Relaxed surfaces of AlBO3 (C2/c)

Miller indices refer to the conventional cell with roughly a = 8.4 Å, b = 7.9 Å, c = 4.5 Å, beta = 101.5°. A slab's termination, or an adsorbate's site, needn't be the most stable one. Unless it was free, the lattice is the bulk crystal's, which may come from another functional.

A (100) slab (12 Al, 12 B and 36 O atoms), relaxed in r2SCAN+rVV10:
60
Lattice="4.5325 0 0 0 7.9422 0 0 0 25.4317" pbc="T T F"
O 1.42 0.49 7.084
O 3.686 7.452 7.084
B 0 0.635 7.175
B 2.266 7.307 7.175
O 3.977 1.808 7.496
O 1.71 6.134 7.496
O 1.826 3.227 7.697
O 4.092 4.715 7.697
Al 0.265 3.247 8.476
Al 2.532 4.696 8.476
Al 2.509 1.866 8.679
Al 0.243 6.076 8.679
O 0.946 1.79 9.546
O 3.212 6.152 9.546
O 3.312 3.234 9.644
O 1.046 4.709 9.644
O 3.419 0.525 9.721
O 1.152 7.418 9.721
B 0.36 0.666 10.175
B 2.626 7.277 10.175
B 3.3 3.292 11.119
B 1.034 4.651 11.119
O 0.229 3.457 11.54
O 2.495 4.486 11.54
O 0.4 0.704 11.691
O 2.656 2.138 11.708
O 0.39 5.804 11.708
O 2.666 7.239 11.691
Al 3.399 0.798 12.716
Al 1.133 2.323 12.716
Al 3.399 5.619 12.716
Al 1.133 7.144 12.716
O 1.867 0.704 13.741
O 4.143 2.138 13.723
O 1.877 5.804 13.723
O 4.133 7.239 13.741
O 2.038 3.457 13.891
O 4.304 4.486 13.891
B 3.499 3.292 14.312
B 1.233 4.651 14.312
B 1.907 0.666 15.257
B 4.173 7.277 15.257
O 3.38 0.525 15.711
O 1.114 7.418 15.711
O 3.487 3.234 15.788
O 1.22 4.709 15.788
O 1.32 1.79 15.886
O 3.586 6.152 15.886
Al 4.29 1.866 16.753
Al 2.023 6.076 16.753
Al 2.001 3.247 16.956
Al 4.267 4.696 16.956
O 0.44 3.227 17.735
O 2.707 4.715 17.735
O 2.822 1.808 17.936
O 0.556 6.134 17.936
O 0.846 0.49 18.348
B 2.266 0.635 18.256
B 0 7.307 18.256
O 3.112 7.452 18.348

A (30-1) slab (32 Al, 32 B and 96 O atoms), relaxed in r2SCAN+rVV10:
160
Lattice="7.9422 0 0 0 14.4658 0 0 0 23.4421" pbc="T T F"
O 0.553 2.269 6.475
O 3.418 9.502 6.475
O 5.866 5.947 6.823
O 6.047 13.18 6.823
O 6.185 2.116 6.946
O 0.857 5.873 6.918
O 5.728 9.348 6.946
O 3.114 13.106 6.918
B 7.383 2.827 6.98
B 4.53 10.06 6.98
O 3.496 1.821 7.054
O 0.475 9.054 7.054
Al 6.477 0.362 7.415
B 4.782 5.441 7.435
Al 5.436 7.595 7.415
B 7.131 12.674 7.435
O 3.799 6.457 7.458
O 0.172 13.69 7.458
Al 1.908 2.302 7.579
B 0.765 4.716 7.554
Al 2.063 9.535 7.579
B 3.206 11.949 7.554
O 7.474 4.027 7.67
O 4.439 11.26 7.67
Al 3.322 0.084 7.811
Al 0.649 7.317 7.811
O 1.882 4.041 8.1
O 2.089 11.274 8.1
Al 4.791 2.42 8.233
O 4.591 4.296 8.214
Al 7.122 9.653 8.233
O 7.323 11.529 8.214
O 1.767 0.695 8.359
O 2.204 7.927 8.359
O 4.963 0.548 8.466
O 6.95 7.781 8.466
B 3.33 7.15 8.663
B 0.641 14.383 8.663
O 7.481 0.874 8.86
O 4.433 8.107 8.86
O 3.387 2.501 9.601
O 6.091 2.627 9.598
Al 3.066 4.283 9.58
O 0.479 6.393 9.563
O 0.584 9.734 9.601
O 5.823 9.859 9.598
Al 0.905 11.516 9.58
O 3.492 13.626 9.563
O 6.055 6.118 9.835
O 3.211 6.175 9.765
B 7.172 7.051 9.782
O 0.76 13.408 9.765
O 5.858 13.351 9.835
B 4.742 14.284 9.782
B 7.274 1.834 9.942
B 4.64 9.066 9.942
Al 6.29 4.332 10.022
Al 5.623 11.565 10.022
O 0.389 2.776 10.106
O 3.582 10.009 10.106
O 4.578 0.833 10.879
B 3.339 1.714 10.853
O 4.69 4.402 10.948
O 1.818 4.463 10.916
O 7.336 8.066 10.879
B 0.632 8.947 10.853
O 7.223 11.635 10.948
O 2.153 11.696 10.916
Al 1.654 6.307 10.993
Al 2.317 13.54 10.993
O 2.142 0.912 11.055
Al 4.74 6.241 11.128
O 1.829 8.145 11.055
Al 7.173 13.474 11.128
O 7.202 0.904 11.184
B 0.653 3.645 11.198
O 4.711 8.137 11.184
B 3.319 10.877 11.198
O 7.442 4.573 11.406
O 4.472 11.806 11.406
O 3.471 2.66 12.037
O 0.5 9.893 12.037
B 4.624 3.588 12.244
B 7.29 10.821 12.244
Al 0.769 0.992 12.314
O 3.231 6.329 12.258
Al 3.202 8.225 12.314
O 0.74 13.562 12.258
Al 5.625 0.926 12.449
O 6.113 6.321 12.387
Al 6.288 8.158 12.449
O 5.801 13.554 12.387
O 0.719 2.831 12.494
O 5.789 2.77 12.526
O 6.124 10.003 12.526
O 3.252 10.064 12.494
B 7.31 5.519 12.589
O 0.606 6.4 12.564
B 4.603 12.752 12.589
O 3.365 13.633 12.564
O 4.36 4.457 13.336
O 7.553 11.69 13.336
Al 2.319 2.901 13.42
Al 1.652 10.134 13.42
B 3.303 5.399 13.5
B 0.669 12.632 13.5
O 2.084 1.115 13.607
O 1.887 8.348 13.607
B 3.201 0.182 13.66
O 7.182 1.058 13.677
B 0.77 7.415 13.66
O 4.732 8.291 13.677
O 2.12 4.606 13.845
O 7.358 4.732 13.841
O 1.852 11.839 13.845
O 4.555 11.965 13.841
O 4.45 0.84 13.879
Al 7.037 2.95 13.863
O 7.463 8.073 13.879
Al 4.877 10.183 13.863
O 3.51 6.359 14.582
O 0.461 13.592 14.582
B 7.301 0.083 14.779
B 4.612 7.316 14.779
O 0.992 6.685 14.976
O 2.979 13.918 14.976
O 5.739 6.538 15.084
O 6.175 13.771 15.084
O 0.619 2.937 15.228
Al 0.82 4.813 15.209
O 3.352 10.17 15.228
Al 3.151 12.046 15.209
O 5.853 3.192 15.342
O 6.061 10.425 15.342
Al 7.293 7.149 15.631
Al 4.62 14.382 15.631
O 3.503 3.206 15.773
O 0.468 10.439 15.773
B 4.736 2.516 15.888
Al 5.879 4.931 15.863
B 7.177 9.749 15.888
Al 6.034 12.164 15.863
O 7.77 0.776 15.984
B 0.811 1.792 16.007
Al 2.506 6.871 16.027
O 4.143 8.009 15.984
B 3.16 9.025 16.007
Al 1.465 14.104 16.027
O 7.467 5.412 16.388
O 4.446 12.645 16.388
O 4.828 1.36 16.524
B 3.412 4.406 16.462
O 2.214 5.117 16.496
O 7.085 8.593 16.524
B 0.559 11.639 16.462
O 1.757 12.35 16.496
O 1.895 1.286 16.619
O 2.076 8.519 16.619
O 4.524 4.964 16.967
O 7.389 12.197 16.967

A (20-1) slab (16 Al, 16 B and 48 O atoms), relaxed in r2SCAN+rVV10:
80
Lattice="6.806 0 0 -2.1719 6.4502 0 0 0 26.817" pbc="T T F"
O 3.305 0.097 6.72
O -0.403 3.947 6.745
B 4.449 0.63 7.201
B 0.738 3.394 7.231
O 0.712 1.964 7.416
O 4.282 2.022 7.361
Al 2.315 1.233 7.639
O 1.81 4.057 7.658
O 3.33 6.44 7.831
Al -1.136 4.7 8.059
O 4.18 4.034 8.617
O -0.833 6.38 8.611
B 4.18 2.601 8.683
Al -0.13 1.015 8.945
Al 2.625 4.939 8.948
O 2.848 2.16 9.109
O -0.186 4.352 9.547
O 5.226 2.03 9.584
O 1.365 6.151 9.621
B 0.024 5.723 9.864
O 0.816 2.011 10.256
O 3.87 6.124 10.299
B 2.186 2.448 10.374
O 2.195 3.9 10.665
Al 4.562 0.627 10.85
Al -0.484 3.147 10.877
O -0.654 6.07 11.115
O 4.785 4.088 11.336
O 3.116 1.747 11.385
B 4.755 5.527 11.365
O 5.62 1.737 12.047
B 1.788 4.424 12.02
O 1.769 5.86 12.081
O 0.401 3.957 12.371
Al 2.431 0.326 12.598
Al 4.212 2.836 12.551
O 4.312 6.045 12.742
O 1.069 1.491 13.024
O 2.723 3.812 13.045
B -0.294 1.05 13.081
B -0.229 4.216 13.736
O 3.56 1.453 13.772
O 5.214 3.775 13.793
O -0.2 5.671 14.075
Al 3.852 4.939 14.219
Al 2.071 2.429 14.266
O 5.882 1.308 14.446
O 2.342 5.856 14.736
B 4.495 0.841 14.797
O 0.663 3.529 14.77
O 3.167 3.518 15.432
O 1.498 1.178 15.481
B -0.644 6.189 15.452
O 4.765 5.646 15.702
Al -0.039 2.118 15.94
Al 1.721 4.639 15.967
O 4.088 1.365 16.152
B 4.097 2.818 16.443
O 0.241 5.592 16.518
O 5.467 3.254 16.561
B 4.087 5.993 16.953
O 1.057 3.235 17.233
O 2.746 5.564 17.196
O 6.469 0.913 17.27
O 3.435 3.106 17.708
Al 3.658 0.326 17.869
Al -0.393 4.25 17.872
B 2.103 2.664 18.134
O 2.103 1.232 18.2
O 4.944 5.336 18.206
Al 0.613 0.566 18.758
O 0.781 5.276 18.986
O 4.473 1.209 19.159
Al 3.968 4.033 19.178
O 5.571 3.301 19.401
O 2.001 3.243 19.456
B 5.545 1.872 19.586
B 1.834 4.636 19.616
O -0.12 1.319 20.072
O 2.978 5.168 20.097

A (11-1) slab (12 Al, 12 B and 36 O atoms), relaxed in r2SCAN+rVV10:
60
Lattice="5.7975 0 0 -0.3182 6.7986 0 0 0 26.0908" pbc="T T F"
O 3.439 4.636 6.949
B 4.693 4.329 7.446
O -0.023 5.295 7.474
O 4.951 3.11 7.958
Al 2.129 4.983 8.011
O 1.88 6.698 8.399
Al 0.036 6.659 8.63
O 4.5 0.601 8.891
O 1.258 3.939 9.307
B 3.015 6.658 9.405
Al 4.815 2.276 9.47
O 3.35 5.261 9.481
O 0.873 1.649 9.608
B 1.788 2.674 9.603
O 3.087 2.724 9.973
O 0.195 5.909 10.249
B 0.582 4.585 10.537
O 2.865 0.299 10.781
O 5.272 3.642 10.82
Al 3.419 4.327 11.008
Al 1.06 0.494 11.332
O 5.02 1.112 11.448
O 1.588 4.629 11.626
B 3.881 0.247 11.86
O 3.966 5.674 12.088
O 1.464 2.1 12.162
Al 5.483 2.553 12.442
O 3.646 3.174 12.619
B 1.187 5.058 13.026
O 0.548 6.396 12.972
O 3.223 0.846 13.119
B 2.584 2.184 13.064
O 0.125 4.068 13.472
Al 4.085 4.689 13.649
O 2.307 5.143 13.929
O 5.602 1.568 14.003
B 0.208 0.197 14.231
O 2.183 2.613 14.465
O 4.549 6.13 14.643
Al 2.711 6.748 14.758
Al 0.352 2.915 15.083
O 1.224 0.145 15.31
O 4.296 3.6 15.27
B 3.189 2.657 15.554
O 3.576 1.333 15.842
O 0.684 4.518 16.118
B 1.983 4.568 16.487
O 2.898 5.593 16.483
O 0.421 1.981 16.61
Al 4.753 4.966 16.621
B 0.756 0.584 16.685
O 2.514 3.303 16.783
O 5.069 6.641 17.2
Al 3.735 0.583 17.461
O 1.891 0.544 17.692
Al 1.642 2.259 18.08
O 4.618 4.132 18.133
O 3.795 1.947 18.617
B 4.876 2.913 18.645
O 0.332 2.606 19.142

A (100) slab (20 Al, 20 B and 60 O atoms), relaxed in r2SCAN+rVV10 with the first 36 atoms held:
100
Lattice="4.5325 0 0 0 7.9422 0 0 0 33.7008" pbc="T T F"
O 1.85 0.722 13.716
O 4.147 2.146 13.727
O 1.881 5.796 13.727
O 4.116 7.221 13.716
O 2.071 3.458 13.918
O 4.337 4.484 13.918
B 3.538 3.291 14.337
B 1.272 4.651 14.337
B 1.858 0.68 15.229
B 4.125 7.262 15.229
O 3.325 0.513 15.648
O 1.059 7.429 15.648
O 1.249 1.825 15.839
O 3.516 6.117 15.839
O 3.547 3.25 15.851
O 1.28 4.693 15.851
Al 4.263 1.644 16.85
Al 1.997 3.171 16.85
Al 4.263 4.771 16.85
Al 1.997 6.298 16.85
O 2.745 1.825 17.862
O 0.448 3.25 17.85
O 2.714 4.693 17.85
O 0.479 6.117 17.862
O 0.669 0.513 18.052
O 2.935 7.429 18.052
B 2.136 0.68 18.472
B 4.402 7.262 18.472
B 0.456 3.291 19.364
B 2.722 4.651 19.364
O 1.923 3.458 19.783
O 4.189 4.484 19.783
O 2.144 0.722 19.985
O 4.38 2.146 19.974
O 2.113 5.796 19.974
O 4.411 7.221 19.985
O 1.417 0.489 7.079
O 3.683 7.453 7.079
B 4.53 0.635 7.172
B 2.263 7.307 7.172
O 3.976 1.809 7.495
O 1.709 6.133 7.495
O 1.828 3.228 7.698
O 4.094 4.714 7.698
Al 0.267 3.246 8.476
Al 2.533 4.697 8.476
Al 2.51 1.867 8.679
Al 0.244 6.075 8.679
O 0.946 1.79 9.544
O 3.212 6.152 9.544
O 3.315 3.235 9.647
O 1.049 4.707 9.647
O 3.415 0.525 9.717
O 1.149 7.417 9.717
B 0.356 0.666 10.172
B 2.622 7.276 10.172
B 3.304 3.293 11.121
B 1.038 4.649 11.121
O 0.233 3.457 11.548
O 2.499 4.485 11.548
O 0.394 0.704 11.685
O 2.658 2.143 11.71
O 0.392 5.799 11.71
O 2.66 7.239 11.685
Al 3.398 0.8 12.71
Al 1.142 2.326 12.723
Al 3.408 5.616 12.723
Al 1.132 7.142 12.71
Al 0.596 0.8 20.991
Al 2.852 2.326 20.977
Al 0.586 5.616 20.977
Al 2.862 7.142 20.991
O 3.601 0.704 22.016
O 1.336 2.143 21.991
O 3.603 5.799 21.991
O 1.334 7.239 22.016
O 3.761 3.457 22.153
O 1.495 4.485 22.153
B 0.69 3.293 22.58
B 2.956 4.649 22.58
B 3.638 0.666 23.528
B 1.372 7.276 23.528
O 0.579 0.525 23.984
O 2.846 7.417 23.984
O 0.679 3.235 24.054
O 2.946 4.707 24.054
O 3.049 1.79 24.157
O 0.783 6.152 24.157
Al 1.484 1.867 25.022
Al 3.75 6.075 25.022
Al 3.727 3.246 25.225
Al 1.461 4.697 25.225
O 2.167 3.228 26.003
O 4.433 4.714 26.003
O 0.019 1.809 26.206
O 2.285 6.133 26.206
B 3.997 0.635 26.529
B 1.731 7.307 26.529
O 2.578 0.489 26.622
O 0.311 7.453 26.622
